Relaxed structures from a DFT study of Hf(HBr)(NH) adsorbed on Hf/N-terminated HfN(100)

They can include metastable forms and reference structures, such as a clean host or a free molecule. Learned potentials proposed many of the starting structures, and made any amorphous part.

A slab (BrH2Hf41N41), relaxed in rev-vdW-DF2 with the first 40 atoms held:
85
Lattice="10.1277 0 0 0 10.1277 0 0 0 25" pbc="T T F"
N 0.01 0 6
Hf 5.074 0 6
N 3.048 1.013 6
Hf 8.112 1.013 6
Hf 1.023 2.026 6
N 6.087 2.026 6
Hf 4.061 3.038 6
N 9.125 3.038 6
N 2.035 4.051 6
Hf 7.099 4.051 6
Hf 0.01 5.064 6
N 5.074 5.064 6
Hf 3.048 6.077 6
N 8.112 6.077 6
N 1.023 7.089 6
Hf 6.087 7.089 6
N 4.061 8.102 6
Hf 9.125 8.102 6
Hf 2.035 9.115 6
N 7.099 9.115 6
Hf 0.01 0 8.265
N 5.074 0 8.265
Hf 3.048 1.013 8.265
N 8.112 1.013 8.265
N 1.023 2.026 8.265
Hf 6.087 2.026 8.265
N 4.061 3.038 8.265
Hf 9.125 3.038 8.265
Hf 2.035 4.051 8.265
N 7.099 4.051 8.265
N 0.01 5.064 8.265
Hf 5.074 5.064 8.265
N 3.048 6.077 8.265
Hf 8.112 6.077 8.265
Hf 1.023 7.089 8.265
N 6.087 7.089 8.265
Hf 4.061 8.102 8.265
N 9.125 8.102 8.265
N 2.035 9.115 8.265
Hf 7.099 9.115 8.265
Hf 8.121 1.004 10.517
Hf 1.03 2 10.521
Hf 4.046 3.02 10.529
Hf 7.099 4.052 10.509
Hf 0.022 5.085 10.524
Hf 3.033 6.107 10.521
Hf 6.075 7.101 10.517
Hf 9.154 8.106 10.517
Hf 5.046 10.119 10.525
N 3.041 1.006 10.56
N 6.086 2.023 10.556
N 9.128 3.041 10.563
N 2.034 4.054 10.558
N 5.066 5.063 10.558
N 8.111 6.08 10.554
N 1.021 7.087 10.574
N 4.056 8.105 10.557
Hf 2.029 9.109 10.641
N 7.101 9.115 10.566
N 0.016 10.123 10.584
Hf 6.093 2.026 12.702
Hf 9.116 3.054 12.709
Hf 2.036 4.043 12.699
Hf 5.076 5.049 12.698
Hf 8.088 6.077 12.695
Hf 7.096 9.118 12.706
N 5.087 0.018 12.8
Hf 10.076 0.042 12.812
Hf 3.072 1.085 12.805
N 1.008 2.05 12.793
N 4.073 3.073 12.821
N 7.095 4.05 12.841
N 10.12 5.044 12.843
N 3.055 6.055 12.777
N 6.095 7.083 12.844
Hf 4.121 8.083 12.799
N 9.087 8.097 12.766
N 8.095 1.02 12.854
Hf 0.975 7.02 12.925
N 2.046 9.097 12.865
H 3.749 8.349 14.755
Hf 1.943 9.062 14.973
N 1.048 7.322 15.08
Br 3.079 1.26 15.669
H 0.681 6.602 15.706

A slab (BrH2Hf41N41), relaxed in rev-vdW-DF2 with the first 40 atoms held:
85
Lattice="10.1277 0 0 0 10.1277 0 0 0 25" pbc="T T F"
N 0.01 0 6
Hf 5.074 0 6
N 3.048 1.013 6
Hf 8.112 1.013 6
Hf 1.023 2.026 6
N 6.087 2.026 6
Hf 4.061 3.038 6
N 9.125 3.038 6
N 2.035 4.051 6
Hf 7.099 4.051 6
Hf 0.01 5.064 6
N 5.074 5.064 6
Hf 3.048 6.077 6
N 8.112 6.077 6
N 1.023 7.089 6
Hf 6.087 7.089 6
N 4.061 8.102 6
Hf 9.125 8.102 6
Hf 2.035 9.115 6
N 7.099 9.115 6
Hf 0.01 0 8.265
N 5.074 0 8.265
Hf 3.048 1.013 8.265
N 8.112 1.013 8.265
N 1.023 2.026 8.265
Hf 6.087 2.026 8.265
N 4.061 3.038 8.265
Hf 9.125 3.038 8.265
Hf 2.035 4.051 8.265
N 7.099 4.051 8.265
N 0.01 5.064 8.265
Hf 5.074 5.064 8.265
N 3.048 6.077 8.265
Hf 8.112 6.077 8.265
Hf 1.023 7.089 8.265
N 6.087 7.089 8.265
Hf 4.061 8.102 8.265
N 9.125 8.102 8.265
N 2.035 9.115 8.265
Hf 7.099 9.115 8.265
Hf 8.112 1.015 10.513
Hf 1.036 2.051 10.52
Hf 4.052 3.068 10.519
Hf 7.089 4.062 10.525
Hf 0.043 5.07 10.518
Hf 6.065 7.076 10.527
Hf 9.137 8.096 10.519
Hf 2.039 9.098 10.512
Hf 5.069 10.118 10.523
N 0.015 0.009 10.556
N 3.049 1.017 10.554
N 6.081 2.026 10.556
N 9.127 3.045 10.555
N 2.034 4.043 10.566
N 5.07 5.064 10.562
Hf 3.047 6.06 10.641
N 8.122 6.078 10.566
N 1.028 7.086 10.587
N 4.054 8.091 10.575
N 7.101 9.111 10.556
Hf 0.005 0.02 12.7
Hf 3.052 1.011 12.695
Hf 6.097 2.005 12.702
Hf 9.109 3.037 12.698
Hf 8.121 6.082 12.709
Hf 7.109 9.116 12.706
N 8.116 1.014 12.847
N 1.015 2.014 12.825
N 4.08 3.006 12.766
Hf 5.161 5.035 12.806
N 10.116 5.067 12.776
N 6.113 7.109 12.802
Hf 0.989 7.157 12.803
Hf 4.066 8.167 12.773
N 2.02 9.158 12.784
N 5.077 0.013 12.852
Hf 2.008 4.008 12.93
N 7.124 4.043 12.855
N 3.058 6.053 12.872
N 9.12 8.113 12.856
N 2.147 4.322 15.015
Hf 3.211 5.983 14.97
H 1.946 3.702 15.803
Br 5.487 5.914 16.327
H 5.577 6.557 17.851

A slab (BrH2Hf41N41), relaxed in rev-vdW-DF2 with the first 40 atoms held:
85
Lattice="10.1277 0 0 0 10.1277 0 0 0 25" pbc="T T F"
N 0.01 0 6
Hf 5.074 0 6
N 3.048 1.013 6
Hf 8.112 1.013 6
Hf 1.023 2.026 6
N 6.087 2.026 6
Hf 4.061 3.038 6
N 9.125 3.038 6
N 2.035 4.051 6
Hf 7.099 4.051 6
Hf 0.01 5.064 6
N 5.074 5.064 6
Hf 3.048 6.077 6
N 8.112 6.077 6
N 1.023 7.089 6
Hf 6.087 7.089 6
N 4.061 8.102 6
Hf 9.125 8.102 6
Hf 2.035 9.115 6
N 7.099 9.115 6
Hf 0.01 0 8.265
N 5.074 0 8.265
Hf 3.048 1.013 8.265
N 8.112 1.013 8.265
N 1.023 2.026 8.265
Hf 6.087 2.026 8.265
N 4.061 3.038 8.265
Hf 9.125 3.038 8.265
Hf 2.035 4.051 8.265
N 7.099 4.051 8.265
N 0.01 5.064 8.265
Hf 5.074 5.064 8.265
N 3.048 6.077 8.265
Hf 8.112 6.077 8.265
Hf 1.023 7.089 8.265
N 6.087 7.089 8.265
Hf 4.061 8.102 8.265
N 9.125 8.102 8.265
N 2.035 9.115 8.265
Hf 7.099 9.115 8.265
Hf 5.106 0.004 10.522
Hf 0.998 2.018 10.522
Hf 4.074 3.028 10.518
Hf 7.107 4.022 10.525
Hf 0 5.044 10.527
Hf 3.052 6.076 10.509
Hf 6.101 7.109 10.526
Hf 9.111 8.131 10.515
Hf 2.027 9.125 10.515
N 0.003 0.004 10.584
N 3.052 1.013 10.566
Hf 8.112 1.004 10.641
N 6.089 2.021 10.557
N 9.122 3.03 10.558
N 2.039 4.049 10.551
N 5.08 5.066 10.556
N 8.113 6.074 10.559
N 1.016 7.088 10.564
N 4.062 8.106 10.559
N 7.102 9.111 10.577
Hf 3.048 1.014 12.707
Hf 2.049 4.048 12.697
Hf 5.071 5.077 12.699
Hf 8.121 6.063 12.698
Hf 1.031 7.072 12.706
Hf 4.044 8.099 12.701
N 1.052 2.034 12.797
Hf 6.035 2.063 12.799
N 4.051 3.042 12.846
Hf 9.172 3.1 12.803
N 7.099 4.07 12.8
N 0.03 5.094 12.819
N 3.052 6.073 12.841
N 6.078 7.064 12.844
N 9.146 8.07 12.761
Hf 0.08 10.102 12.811
N 5.053 10.116 12.779
N 8.093 1.012 12.864
Hf 7.072 9.036 12.927
N 2.052 9.106 12.852
H 6.469 1.92 14.755
Hf 8.127 0.91 14.972
N 7.282 9.273 15.084
Br 9.298 3.218 15.668
H 6.949 8.534 15.705

A slab (BrH2Hf41N41), relaxed in rev-vdW-DF2 with the first 40 atoms held:
85
Lattice="10.1277 0 0 0 10.1277 0 0 0 25" pbc="T T F"
N 0.01 0 6
Hf 5.074 0 6
N 3.048 1.013 6
Hf 8.112 1.013 6
Hf 1.023 2.026 6
N 6.087 2.026 6
Hf 4.061 3.038 6
N 9.125 3.038 6
N 2.035 4.051 6
Hf 7.099 4.051 6
Hf 0.01 5.064 6
N 5.074 5.064 6
Hf 3.048 6.077 6
N 8.112 6.077 6
N 1.023 7.089 6
Hf 6.087 7.089 6
N 4.061 8.102 6
Hf 9.125 8.102 6
Hf 2.035 9.115 6
N 7.099 9.115 6
Hf 0.01 0 8.265
N 5.074 0 8.265
Hf 3.048 1.013 8.265
N 8.112 1.013 8.265
N 1.023 2.026 8.265
Hf 6.087 2.026 8.265
N 4.061 3.038 8.265
Hf 9.125 3.038 8.265
Hf 2.035 4.051 8.265
N 7.099 4.051 8.265
N 0.01 5.064 8.265
Hf 5.074 5.064 8.265
N 3.048 6.077 8.265
Hf 8.112 6.077 8.265
Hf 1.023 7.089 8.265
N 6.087 7.089 8.265
Hf 4.061 8.102 8.265
N 9.125 8.102 8.265
N 2.035 9.115 8.265
Hf 7.099 9.115 8.265
Hf 5.108 0.005 10.519
Hf 0.997 2.017 10.522
Hf 4.077 3.03 10.525
Hf 7.107 4.026 10.521
Hf 0.001 5.05 10.523
Hf 3.049 6.079 10.511
Hf 6.099 7.112 10.519
Hf 9.111 8.134 10.517
Hf 2.023 9.127 10.525
N 0.005 0.003 10.567
N 3.054 1.015 10.563
Hf 8.107 1.006 10.635
N 6.09 2.022 10.567
N 9.119 3.028 10.566
N 2.039 4.048 10.556
N 5.079 5.071 10.559
N 8.113 6.081 10.559
N 1.015 7.09 10.557
N 4.061 8.108 10.56
N 7.099 9.111 10.577
Hf 3.048 1.019 12.704
Hf 2.047 4.055 12.706
Hf 5.068 5.082 12.701
Hf 8.119 6.07 12.7
Hf 1.029 7.073 12.7
Hf 4.04 8.103 12.702
N 8.112 1.01 12.848
N 1.05 2.036 12.795
Hf 6.027 2.076 12.806
Hf 9.164 3.111 12.803
N 7.083 4.081 12.793
N 0.025 5.095 12.831
N 3.051 6.079 12.843
N 6.077 7.077 12.83
N 9.143 8.077 12.764
Hf 0.085 10.106 12.806
N 5.046 10.124 12.766
N 4.048 3.048 12.861
N 2.051 9.111 12.86
Hf 7.068 9.055 12.97
Hf 8.119 1.03 14.932
N 7.233 9.366 15.033
Br 9.225 3.26 15.768
H 6.956 8.75 15.801
H 9.311 3.452 17.833
